Relaxed crystal structures

Y2Mg3P4 (P-6m2), relaxed in r2SCAN+rVV10:
{"group": "P-6m2", "cell": {"a": 4.074, "c": 13.123}, "sites": [["Y", "2g", 0, 0, 0.3687], ["Mg", "1c", "1/3", "2/3", 0], ["Mg", "2i", "2/3", "1/3", 0.1597], ["P", "1a", 0, 0, 0], ["P", "1f", "2/3", "1/3", 0.5], ["P", "2h", "1/3", "2/3", 0.2448]]}

Y2Mg3P4 (P-3m1), relaxed in r2SCAN+rVV10:
{"group": "P-3m1", "cell": {"a": 8.23, "c": 6.782}, "sites": [["Y", "1a", 0, 0, 0], ["Y", "3e", 0.5, 0, 0], ["Mg", "6i", 0.1732, 0.8268, 0.3787], ["P", "6i", 0.1658, 0.8342, 0.7574], ["P", "2d", "1/3", "2/3", 0.2214]]}

Y2Mg3P4 (R-3m), relaxed in r2SCAN+rVV10:
{"group": "R-3m", "cell": {"a": 4.107, "c": 38.872}, "sites": [["Mg", "3a", 0, 0, 0], ["Mg", "6c", 0, 0, 0.1909], ["Y", "6c", 0, 0, 0.4074], ["P", "6c", 0, 0, 0.2947], ["P", "6c", 0, 0, 0.1223]]}

Y2Mg3P4 (P2/m), relaxed in r2SCAN+rVV10:
{"group": "P2/m", "cell": {"a": 7.072, "b": 4.082, "c": 13.377, "beta": 100.38}, "sites": [["Y", "1a", 0, 0, 0], ["Y", "1e", 0.5, 0.5, 0], ["Y", "2m", 0.4135, 0, 0.2374], ["Mg", "2n", 0.908, 0.5, 0.2257], ["Mg", "2m", 0.1865, 0, 0.5732], ["Mg", "2n", 0.6953, 0.5, 0.5701], ["P", "2m", 0.7107, 0, 0.1246], ["P", "2n", 0.2066, 0.5, 0.1226], ["P", "2m", 0.1226, 0, 0.3673], ["P", "2n", 0.6208, 0.5, 0.3681]]}

Y2Mg3P4 (P2/m), relaxed in r2SCAN+rVV10:
{"group": "P2/m", "cell": {"a": 7.058, "b": 4.073, "c": 52.357, "beta": 92.68}, "sites": [["Y", "1a", 0, 0, 0], ["Y", "1e", 0.5, 0.5, 0], ["Y", "2m", 0.3546, 0, 0.0618], ["Y", "2n", 0.855, 0.5, 0.0618], ["Y", "2m", 0.7089, 0, 0.1236], ["Y", "2n", 0.2102, 0.5, 0.1237], ["Y", "2m", 0.0615, 0, 0.1855], ["Y", "2n", 0.567, 0.5, 0.1856], ["Y", "2m", 0.4159, 0, 0.2453], ["Mg", "2n", 0.9167, 0.5, 0.2424], ["Mg", "2m", 0.7676, 0, 0.2931], ["Mg", "2n", 0.2568, 0.5, 0.2937], ["Mg", "2m", 0.1084, 0, 0.3294], ["Mg", "2n", 0.6068, 0.5, 0.3294], ["Mg", "2m", 0.4566, 0, 0.3743], ["Mg", "2n", 0.9562, 0.5, 0.3742], ["Mg", "2m", 0.8055, 0, 0.4192], ["Mg", "2n", 0.3052, 0.5, 0.4192], ["Mg", "2m", 0.1511, 0, 0.4551], ["Mg", "2n", 0.651, 0.5, 0.4551], ["Mg", "1g", 0.5, 0, 0.5], ["Mg", "1f", 0, 0.5, 0.5], ["P", "2m", 0.6774, 0, 0.0309], ["P", "2n", 0.1774, 0.5, 0.0309], ["P", "2m", 0.032, 0, 0.0927], ["P", "2n", 0.5323, 0.5, 0.0927], ["P", "2m", 0.3868, 0, 0.1546], ["P", "2n", 0.8871, 0.5, 0.1546], ["P", "2m", 0.743, 0, 0.217], ["P", "2n", 0.2399, 0.5, 0.2163], ["P", "2m", 0.0908, 0, 0.2777], ["P", "2n", 0.589, 0.5, 0.2785], ["P", "2m", 0.7799, 0, 0.3446], ["P", "2n", 0.2793, 0.5, 0.3451], ["P", "2m", 0.1332, 0, 0.4037], ["P", "2n", 0.6333, 0.5, 0.4037], ["P", "2m", 0.8231, 0, 0.4706], ["P", "2n", 0.3232, 0.5, 0.4706]]}

Y2Mg3P4 (P3m1), relaxed in r2SCAN+rVV10:
{"group": "P3m1", "cell": {"a": 4.075, "c": 78.19}, "sites": [["Y", "1b", "1/3", "2/3", 0.0199], ["Y", "1a", 0, 0, 0.0615], ["Y", "1c", "2/3", "1/3", 0.103], ["Y", "1b", "1/3", "2/3", 0.1444], ["Y", "1a", 0, 0, 0.1857], ["Y", "1c", "2/3", "1/3", 0.2271], ["Y", "1b", "1/3", "2/3", 0.2684], ["Y", "1a", 0, 0, 0.3097], ["Y", "1c", "2/3", "1/3", 0.351], ["Y", "1b", "1/3", "2/3", 0.3921], ["Y", "1a", 0, 0, 0.4331], ["Y", "1c", "2/3", "1/3", 0.4736], ["Mg", "1b", "1/3", "2/3", 0.5074], ["Mg", "1b", "1/3", "2/3", 0.5916], ["Mg", "1b", "1/3", "2/3", 0.6757], ["Mg", "1b", "1/3", "2/3", 0.7599], ["Mg", "1b", "1/3", "2/3", 0.8441], ["Mg", "1b", "1/3", "2/3", 0.9282], ["Mg", "1a", 0, 0, 0.5315], ["Mg", "1a", 0, 0, 0.6156], ["Mg", "1a", 0, 0, 0.6998], ["Mg", "1a", 0, 0, 0.784], ["Mg", "1a", 0, 0, 0.8682], ["Mg", "1a", 0, 0, 0.9525], ["Mg", "1c", "2/3", "1/3", 0.5617], ["Mg", "1c", "2/3", "1/3", 0.6459], ["Mg", "1c", "2/3", "1/3", 0.7301], ["Mg", "1c", "2/3", "1/3", 0.8143], ["Mg", "1c", "2/3", "1/3", 0.8984], ["Mg", "1c", "2/3", "1/3", 0.983], ["P", "1a", 0, 0, 0.0004], ["P", "1c", "2/3", "1/3", 0.0413], ["P", "1b", "1/3", "2/3", 0.0825], ["P", "1a", 0, 0, 0.1238], ["P", "1c", "2/3", "1/3", 0.1651], ["P", "1b", "1/3", "2/3", 0.2064], ["P", "1a", 0, 0, 0.2478], ["P", "1c", "2/3", "1/3", 0.2891], ["P", "1b", "1/3", "2/3", 0.3305], ["P", "1a", 0, 0, 0.3718], ["P", "1c", "2/3", "1/3", 0.4132], ["P", "1b", "1/3", "2/3", 0.4546], ["P", "1a", 0, 0, 0.4966], ["P", "1a", 0, 0, 0.5806], ["P", "1a", 0, 0, 0.6648], ["P", "1a", 0, 0, 0.7489], ["P", "1a", 0, 0, 0.8331], ["P", "1a", 0, 0, 0.9172], ["P", "1b", "1/3", "2/3", 0.5412], ["P", "1b", "1/3", "2/3", 0.6254], ["P", "1b", "1/3", "2/3", 0.7095], ["P", "1b", "1/3", "2/3", 0.7937], ["P", "1b", "1/3", "2/3", 0.8779], ["P", "1b", "1/3", "2/3", 0.9619]]}

Y2Mg3P4 (P2/m), relaxed in r2SCAN:
{"group": "P2/m", "cell": {"a": 7.087, "b": 4.092, "c": 13.42, "beta": 100.35}, "sites": [["Y", "1a", 0, 0, 0], ["Y", "1e", 0.5, 0.5, 0], ["Y", "2m", 0.4133, 0, 0.2376], ["Mg", "2n", 0.9077, 0.5, 0.2251], ["Mg", "2m", 0.1864, 0, 0.5735], ["Mg", "2n", 0.6953, 0.5, 0.57], ["P", "2m", 0.7104, 0, 0.1245], ["P", "2n", 0.2067, 0.5, 0.1226], ["P", "2m", 0.1232, 0, 0.368], ["P", "2n", 0.6206, 0.5, 0.3683]]}

Y2Mg3P4 (P21/c), relaxed in r2SCAN+rVV10:
{"group": "P2_1/c", "cell": {"a": 26.324, "b": 8.156, "c": 7.061, "beta": 95.2}, "sites": [["Y", "4e", 0.0001, 0.125, 0.2502], ["Y", "4e", 0.1232, 0.1234, 0.9568], ["Y", "4e", 0.1239, 0.6268, 0.96], ["Y", "4e", 0.2427, 0.1231, 0.6638], ["Mg", "4e", 0.2368, 0.6292, 0.6634], ["Mg", "4e", 0.338, 0.6279, 0.3653], ["Mg", "4e", 0.3395, 0.1189, 0.3594], ["Mg", "4e", 0.4109, 0.127, 0.0501], ["Mg", "4e", 0.4101, 0.6252, 0.0563], ["Mg", "4e", 0.4994, 0.6248, 0.7504], ["P", "4e", 0.0615, 0.1253, 0.6034], ["P", "4e", 0.062, 0.6246, 0.605], ["P", "4e", 0.1853, 0.1242, 0.3111], ["P", "4e", 0.1858, 0.6259, 0.314], ["P", "4e", 0.3077, 0.6258, 0.0211], ["P", "4e", 0.3089, 0.1278, 0.0161], ["P", "4e", 0.4414, 0.1228, 0.395], ["P", "4e", 0.4412, 0.6254, 0.3989]]}
